Relaxed point defects in S9Al5Ag3 (P1)

Each is one defect in a periodic cell, named by the atoms that it adds and removes. Nearby atoms may have rearranged, and its site needn't be the most stable one. Unless it was free, the lattice is the bulk crystal's, which may come from another functional.

P in place of one S atom (Ag12Al20PS35, charge -1), loosely relaxed in r2SCAN+rVV10:
68
Lattice="-5.9872 -0.0314 -9.9693 0.0414 12.5587 0.0154 5.6133 -6.2727 -9.7731" pbc="T T T"
S 0.541 -3.984 -17.071
S 0.535 2.271 -17.075
Al 0.644 0.012 -16.862
Al 0.666 6.326 -16.829
S -1.223 -0.573 -15.809
S -1.198 5.706 -15.803
Ag -1.604 -3.058 -15.733
Ag -1.574 3.219 -15.721
Al -0.928 -0.076 -13.631
Al -0.891 6.209 -13.621
S -0.772 2.179 -13.482
S -0.722 8.457 -13.492
S 2.81 -4.181 -13.359
S 2.816 2.229 -13.396
Ag -3.025 3.211 -13.101
Ag -2.958 9.453 -13.057
S 0.873 -0.93 -12.694
S -2.959 -0.61 -12.678
S 0.923 5.36 -12.686
S -2.922 5.695 -12.683
Al 1.03 -3.141 -12.518
Al 1.009 3.152 -12.491
Al -3.05 0.044 -10.551
S -3.343 2.272 -10.606
S -3.322 8.543 -10.575
Al -3.046 6.301 -10.541
Al 4.577 -0.29 -10.407
Ag 1.212 -0.023 -10.362
Ag 1.131 6.309 -10.365
S 4.632 -4.054 -10.261
S 0.982 -3.722 -10.325
S 4.647 2.273 -10.272
S 1.001 2.517 -10.319
Al 4.628 6.098 -10.279
S -1.265 -0.571 -9.416
Al -5.042 2.951 -9.384
Ag -1.304 3.198 -9.421
S -4.964 5.351 -9.395
S -1.26 5.697 -9.392
Al -5.031 9.232 -9.377
Ag -1.286 9.485 -9.398
S -4.948 11.654 -9.376
Al 2.705 -3.06 -9.076
Al 2.724 3.221 -9.089
S 3.092 -0.87 -8.873
S 3.041 5.433 -8.928
Al -1.256 -0.024 -7.21
Al -1.223 6.223 -7.176
S -1.123 2.215 -7.114
S 2.562 2.242 -7.103
S -1.1 8.468 -7.103
S 2.574 8.506 -7.078
S 0.608 -0.949 -6.411
S 0.664 5.351 -6.379
Al 0.695 3.126 -6.179
Al 0.705 9.386 -6.164
S -3.109 5.668 -6.104
S -3.08 11.963 -6.103
Ag -3.107 9.493 -5.905
Ag -3.107 3.2 -5.809
Ag 0.919 -0.023 -4.126
S 0.751 2.484 -3.993
S 0.797 8.79 -3.966
Ag 0.774 6.192 -3.944
Al -1.069 3.296 -2.882
P -1.25 5.527 -2.77
Al -1.003 9.458 -2.787
S -0.937 11.679 -2.573

P in place of one S atom (Ag12Al20PS35, charge +1), loosely relaxed in r2SCAN+rVV10:
68
Lattice="-5.9872 -0.0314 -9.9693 0.0414 12.5587 0.0154 5.6133 -6.2727 -9.7731" pbc="T T T"
S 0.489 -3.989 -17.101
S 0.513 2.309 -17.068
Al 0.583 0.059 -16.858
Al 0.62 6.308 -16.832
Ag -1.642 -3.022 -15.79
S -1.278 -0.546 -15.823
S -1.267 5.748 -15.814
Ag -1.584 3.275 -15.719
S 2.834 -4.007 -13.599
Al -0.932 -0.047 -13.648
Al -0.902 6.244 -13.644
S -0.742 8.499 -13.555
S -0.768 2.206 -13.515
S 2.773 2.186 -13.273
Ag -2.96 3.231 -12.973
Ag -2.979 9.487 -13.045
S 0.914 -0.865 -12.743
S -2.946 -0.584 -12.673
S 0.917 5.4 -12.698
S -2.924 5.718 -12.669
Al 0.995 -3.071 -12.627
Al 0.949 3.2 -12.464
S -3.307 8.589 -10.564
S 1.04 -3.738 -10.459
Al -3.043 0.047 -10.541
S -3.272 2.293 -10.532
Al -3.057 6.355 -10.543
Ag 1.06 0.011 -10.39
Ag 1.097 6.289 -10.357
S 4.633 -4.011 -10.336
Al 4.577 -0.177 -10.315
S 4.637 2.275 -10.274
S 0.903 2.555 -10.252
Al 4.612 6.089 -10.313
S -1.277 -0.627 -9.39
Al -5.037 2.964 -9.408
S -5.004 5.391 -9.416
S -1.28 5.707 -9.398
Al -5.022 9.262 -9.368
Ag -1.167 9.418 -9.42
S -4.971 11.678 -9.397
Al 2.677 -3.034 -9.113
Ag -1.252 3.228 -9.129
Al 2.688 3.234 -9.053
S 2.995 -0.824 -8.951
S 3.031 5.441 -8.945
Al -1.297 -0.211 -7.151
Al -1.255 6.234 -7.179
P -1.123 2.107 -7.054
S 2.567 2.236 -7.078
S -1.115 8.471 -7.099
S 2.574 8.482 -7.145
S 0.625 -1.016 -6.383
S 0.626 5.353 -6.366
Al 0.728 9.331 -6.155
Al 0.739 3.134 -6.107
Ag -2.978 3.243 -6.114
S -3.156 5.712 -6.104
S -3.155 11.881 -6.07
Ag -3.095 9.39 -5.81
Ag 0.945 -0.017 -4.135
Ag 0.94 6.249 -4.069
S 0.823 2.51 -3.911
S 0.772 8.772 -3.937
Al -1.015 3.221 -2.849
Al -1.031 9.499 -2.807
S -1.036 5.432 -2.62
S -0.98 11.719 -2.619

P in place of one S atom (Ag12Al20PS35, atomic moments summing to 0.5 μB), relaxed in r2SCAN+rVV10:
68
Lattice="-5.9872 -0.0314 -9.9693 0.0414 12.5587 0.0154 5.6133 -6.2727 -9.7731" pbc="T T T"
S 0.517 -3.99 -17.073
S 0.535 2.282 -17.062
Al 0.631 0.027 -16.85
Al 0.653 6.318 -16.822
S -1.231 -0.576 -15.809
S -1.227 5.709 -15.811
Ag -1.603 -3.056 -15.729
Ag -1.584 3.225 -15.719
Al -0.882 -0.087 -13.636
Al -0.914 6.194 -13.632
S -0.734 2.162 -13.506
S -0.754 8.441 -13.489
S 2.771 -4.179 -13.375
S 2.829 2.185 -13.359
Ag -2.97 3.154 -13.072
Ag -2.969 9.481 -13.055
S 0.944 -0.952 -12.713
S -2.916 -0.599 -12.674
S 0.905 5.349 -12.697
S -2.957 5.657 -12.677
Al 0.987 -3.169 -12.5
Al 1.014 3.145 -12.481
S -3.342 2.269 -10.592
S -3.33 8.547 -10.588
Al -3.039 0.041 -10.541
Al -3.05 6.314 -10.541
Ag 1.142 0.002 -10.395
Ag 1.152 6.29 -10.383
S 4.62 -4.04 -10.277
S 0.955 -3.745 -10.316
Al 4.584 -0.193 -10.341
S 4.647 2.289 -10.258
S 0.987 2.529 -10.308
Al 4.627 6.088 -10.286
S -1.265 -0.58 -9.397
Al -5.045 2.949 -9.381
Ag -1.312 3.202 -9.398
S -4.986 5.367 -9.414
S -1.262 5.7 -9.413
Al -5.014 9.243 -9.361
Ag -1.306 9.483 -9.387
S -4.951 11.657 -9.381
Al 2.679 -3.07 -9.08
Al 2.701 3.224 -9.064
S 3.035 -0.861 -8.936
S 3.044 5.434 -8.926
Al -1.267 -0.035 -7.189
Al -1.239 6.239 -7.206
S -1.142 2.205 -7.098
S 2.555 2.226 -7.087
S -1.111 8.479 -7.091
S 2.569 8.515 -7.075
S 0.612 -0.932 -6.389
S 0.649 5.331 -6.433
Al 0.681 3.106 -6.181
Al 0.699 9.402 -6.169
S -3.111 5.668 -6.123
S -3.096 11.951 -6.089
Ag -3.109 9.482 -5.862
Ag -3.132 3.203 -5.833
Ag 0.96 -0.011 -4.102
Ag 0.949 6.244 -4.123
S 0.762 2.516 -3.97
S 0.79 8.802 -3.96
Al -1.09 3.194 -2.862
P -1.007 5.506 -2.774
Al -1.01 9.478 -2.788
S -0.948 11.696 -2.589
